Relaxed structures: P-3m1 SiTe2(0001) on P63/mmc BN(0001)

3 cells of SiTe2(0001) on 7 of BN(0001), with [1-100] along [5-4-10]; the film is strained by +1.0% and +1.0% in the plane and −0.9% along its normal. The learned potential PET-MAD placed the film on the substrate, for up to three pairs of terminations. DFT then relaxed up to 6 Å on each side of the interface, with the rest of the substrate held and the rest of the film rigid, and the same atoms of each slab alone.

The interface (42 B, 42 N, 6 Si and 12 Te atoms), relaxed in r2SCAN+rVV10:
102
Lattice="-1.2511 6.5011 0 -5.0046 -4.3341 0 0 0 43.2" pbc="T T F"
B -4.988 -2.889 6.68
N -4.988 -1.444 6.679
N -2.486 -1.444 6.679
B -3.737 -0.722 6.68
B -1.234 -0.722 6.68
N -3.737 0.723 6.679
N -1.235 0.723 6.679
B -4.988 1.445 6.68
B -2.486 1.445 6.68
N -4.988 2.89 6.679
N -2.486 2.89 6.679
B -3.737 3.612 6.68
B -1.234 3.612 6.68
N -1.235 5.057 6.679
N -5.014 -2.898 10.002
B -5.014 -1.454 10.002
B -2.512 -1.454 10.002
N -3.763 -0.732 10.002
N -1.261 -0.731 10.002
B -3.763 0.713 10.002
B -1.261 0.713 10.002
N -5.014 1.436 10.002
N -2.512 1.436 10.002
B -5.014 2.88 10.002
B -2.512 2.88 10.002
N -3.763 3.603 10.002
N -1.261 3.603 10.002
B -1.261 5.047 10.002
B -5.005 -2.889 13.371
N -5.005 -1.445 13.371
N -2.502 -1.445 13.371
B -3.753 -0.722 13.371
B -1.251 -0.722 13.371
N -3.753 0.722 13.371
N -1.251 0.722 13.371
B -5.005 1.445 13.371
B -2.502 1.445 13.371
N -5.005 2.889 13.371
N -2.502 2.889 13.371
B -3.753 3.612 13.371
B -1.251 3.612 13.371
N -1.251 5.056 13.371
N -5.005 -2.889 16.607
B -5.005 -1.445 16.607
B -2.502 -1.445 16.607
N -3.753 -0.722 16.607
N -1.251 -0.722 16.607
B -3.753 0.722 16.607
B -1.251 0.722 16.607
N -5.005 1.445 16.607
N -2.502 1.445 16.607
B -5.005 2.889 16.607
B -2.502 2.889 16.607
N -3.753 3.612 16.607
N -1.251 3.612 16.607
B -1.251 5.056 16.607
B -4.998 -2.882 19.936
N -4.998 -1.438 19.936
N -2.496 -1.438 19.936
B -3.747 -0.715 19.936
B -1.245 -0.715 19.936
N -3.747 0.729 19.936
N -1.245 0.729 19.936
B -4.998 1.452 19.936
B -2.496 1.452 19.936
N -4.998 2.896 19.936
N -2.496 2.897 19.936
B -3.747 3.619 19.936
B -1.244 3.619 19.936
N -1.244 5.063 19.937
N -5.004 -2.87 23.247
B -2.503 -1.426 23.238
B -5.004 2.909 23.238
B -2.503 2.908 23.243
N -3.754 3.631 23.217
B -5.005 -1.425 23.253
N -3.754 -0.703 23.251
N -1.252 -0.703 23.253
B -3.754 0.742 23.255
B -1.251 0.742 23.255
N -5.005 1.465 23.257
N -2.502 1.464 23.254
N -1.252 3.631 23.259
B -1.252 5.076 23.258
Te -4.827 0.118 26.861
Te -1.074 0.839 26.862
Te -3.576 3.727 26.858
Si -2.764 -0.596 28.461
Si -5.266 2.292 28.462
Si -1.512 3.016 28.462
Te -4.452 -2.033 30.065
Te -3.2 1.578 30.066
Te -1.95 5.189 30.066
Te -4.907 0.147 33.526
Te -1.154 0.87 33.526
Te -3.656 3.759 33.526
Si -2.828 -0.579 35.144
Si -5.33 2.311 35.144
Si -1.577 3.033 35.144
Te -4.494 -2.023 36.741
Te -3.242 1.589 36.741
Te -1.991 5.2 36.741

The strained slab of P-3m1 SiTe2(0001) alone (6 Si and 12 Te atoms), relaxed in r2SCAN+rVV10:
18
Lattice="-1.2511 6.5011 0 -5.0046 -4.3341 0 0 0 23.04" pbc="T T F"
Te -4.802 0.125 6.548
Te -1.047 0.849 6.548
Te -3.548 3.738 6.548
Si -2.736 -0.59 8.148
Si -5.239 2.3 8.147
Si -1.485 3.022 8.15
Te -3.171 1.582 9.749
Te -4.42 -2.03 9.75
Te -1.918 5.194 9.751
Te -4.852 0.131 13.131
Te -1.099 0.853 13.131
Te -3.601 3.743 13.131
Si -2.773 -0.595 14.75
Si -5.275 2.294 14.75
Si -1.522 3.017 14.75
Te -4.438 -2.039 16.346
Te -3.187 1.573 16.346
Te -1.936 5.184 16.346
